Relaxed surfaces of TiVC2 (R-3m)

Miller indices refer to the conventional cell with roughly a = 3.0 Å, c = 14.7 Å. A slab's termination, or an adsorbate's site, needn't be the most stable one. Unless it was free, the lattice is the bulk crystal's, which may come from another functional.

A (10-14) slab (10 C, 5 Ti and 5 V atoms), relaxed in r2SCAN:
20
Lattice="2.9886 0 0 0 5.9891 0 0 0 23.214" pbc="T T F"
C 0 3.068 7.345
Ti 1.494 1.512 7.445
C 0 5.96 7.361
V 1.494 4.518 7.549
C 1.494 1.476 9.494
Ti 0 2.979 9.547
C 1.494 4.536 9.451
V 0 0.046 9.555
C 0 0.035 11.574
V 1.494 1.503 11.607
C 0 2.972 11.64
Ti 1.494 4.498 11.607
Ti 0 0.028 13.667
C 1.494 1.53 13.72
V 0 2.961 13.659
C 1.494 4.459 13.763
V 1.494 4.478 15.665
Ti 1.494 1.495 15.769
C 0 3.035 15.853
C 0 5.927 15.869

A (10-14) slab with H added as an adsorbate (30 C, 1 H, 15 Ti and 15 V atoms), relaxed in r2SCAN with the first 36 atoms held:
61
Lattice="2.9886 5.9891 0 -5.9772 5.9891 0 0 0 23.214" pbc="T T F"
C -2.989 3.068 6.095
C 0 3.068 6.095
C -2.989 5.96 6.111
C 0 5.96 6.111
C -2.989 9.057 6.095
C -2.989 11.95 6.111
Ti -1.494 1.512 6.195
Ti -4.483 7.501 6.195
Ti -1.494 7.501 6.195
V -4.483 4.518 6.299
V -1.494 4.518 6.299
V 1.494 4.518 6.299
C -4.483 4.536 8.201
C -1.494 4.536 8.201
C 1.494 4.536 8.201
C -4.483 7.465 8.244
C -1.494 7.465 8.244
C 1.494 7.465 8.244
V 0 0.046 8.305
Ti 0 2.979 8.297
V -2.989 6.035 8.305
V 0 6.035 8.305
Ti -2.989 8.968 8.297
Ti 0 8.968 8.297
C 0 0.035 10.324
C -2.989 6.024 10.324
C 0 6.024 10.324
V -1.494 1.503 10.357
C 0 2.972 10.39
Ti -4.483 4.498 10.357
Ti -1.494 4.498 10.357
Ti 1.494 4.498 10.357
V -4.483 7.492 10.357
V -1.494 7.492 10.357
C -2.989 8.961 10.39
C 0 8.961 10.39
Ti 0.002 0.018 12.415
V -0.002 2.963 12.405
Ti -2.987 6.016 12.412
Ti -0.003 6.023 12.412
V -2.978 8.953 12.403
V -0.012 8.957 12.404
C -1.491 1.529 12.472
C -1.494 4.464 12.509
C 1.492 4.46 12.515
C -4.485 7.517 12.47
C -1.495 7.52 12.465
C -1.495 10.449 12.514
V 1.44 4.443 14.406
V -1.493 4.494 14.41
V -1.444 10.425 14.409
Ti -1.517 1.53 14.505
Ti -4.456 7.509 14.503
Ti -1.497 7.478 14.517
C -2.993 3.036 14.624
C 0.004 3.045 14.604
C -2.977 5.921 14.617
C -0.012 5.921 14.617
C -2.988 9.011 14.618
C -2.989 11.93 14.762
H -0.001 0.091 15.872

A (10-14) slab with S added as an adsorbate (30 C, 1 S, 15 Ti and 15 V atoms), relaxed in r2SCAN with the first 36 atoms held:
61
Lattice="2.9886 5.9891 0 -5.9772 5.9891 0 0 0 23.214" pbc="T T F"
C -2.989 3.068 6.095
C 0 3.068 6.095
C -2.989 5.96 6.111
C 0 5.96 6.111
C -2.989 9.057 6.095
C -2.989 11.95 6.111
Ti -1.494 1.512 6.195
Ti -4.483 7.501 6.195
Ti -1.494 7.501 6.195
V -4.483 4.518 6.299
V -1.494 4.518 6.299
V 1.494 4.518 6.299
C -4.483 4.536 8.201
C -1.494 4.536 8.201
C 1.494 4.536 8.201
C -4.483 7.465 8.244
C -1.494 7.465 8.244
C 1.494 7.465 8.244
V 0 0.046 8.305
Ti 0 2.979 8.297
V -2.989 6.035 8.305
V 0 6.035 8.305
Ti -2.989 8.968 8.297
Ti 0 8.968 8.297
C 0 0.035 10.324
C -2.989 6.024 10.324
C 0 6.024 10.324
V -1.494 1.503 10.357
C 0 2.972 10.39
Ti -4.483 4.498 10.357
Ti -1.494 4.498 10.357
Ti 1.494 4.498 10.357
V -4.483 7.492 10.357
V -1.494 7.492 10.357
C -2.989 8.961 10.39
C 0 8.961 10.39
Ti -0.002 0.027 12.414
V 0.005 2.953 12.404
Ti -2.987 6.022 12.414
V -2.991 8.949 12.397
V 0.001 8.942 12.41
C -1.495 1.526 12.483
C -1.497 4.451 12.507
C 1.499 4.451 12.511
Ti 0.001 6.017 12.466
C -4.482 7.516 12.466
C -1.491 7.515 12.485
C -1.497 10.448 12.499
V -1.555 4.424 14.4
V 1.552 4.415 14.4
V -4.481 4.49 14.401
Ti -4.484 7.466 14.525
Ti -1.479 1.499 14.576
C 0.001 3.012 14.61
C -2.99 3.061 14.558
C -3.004 5.906 14.61
C 0.008 5.898 14.647
Ti -1.501 7.5 14.569
C -2.987 9.01 14.621
C -2.974 11.894 14.61
S -0.004 6.443 16.328
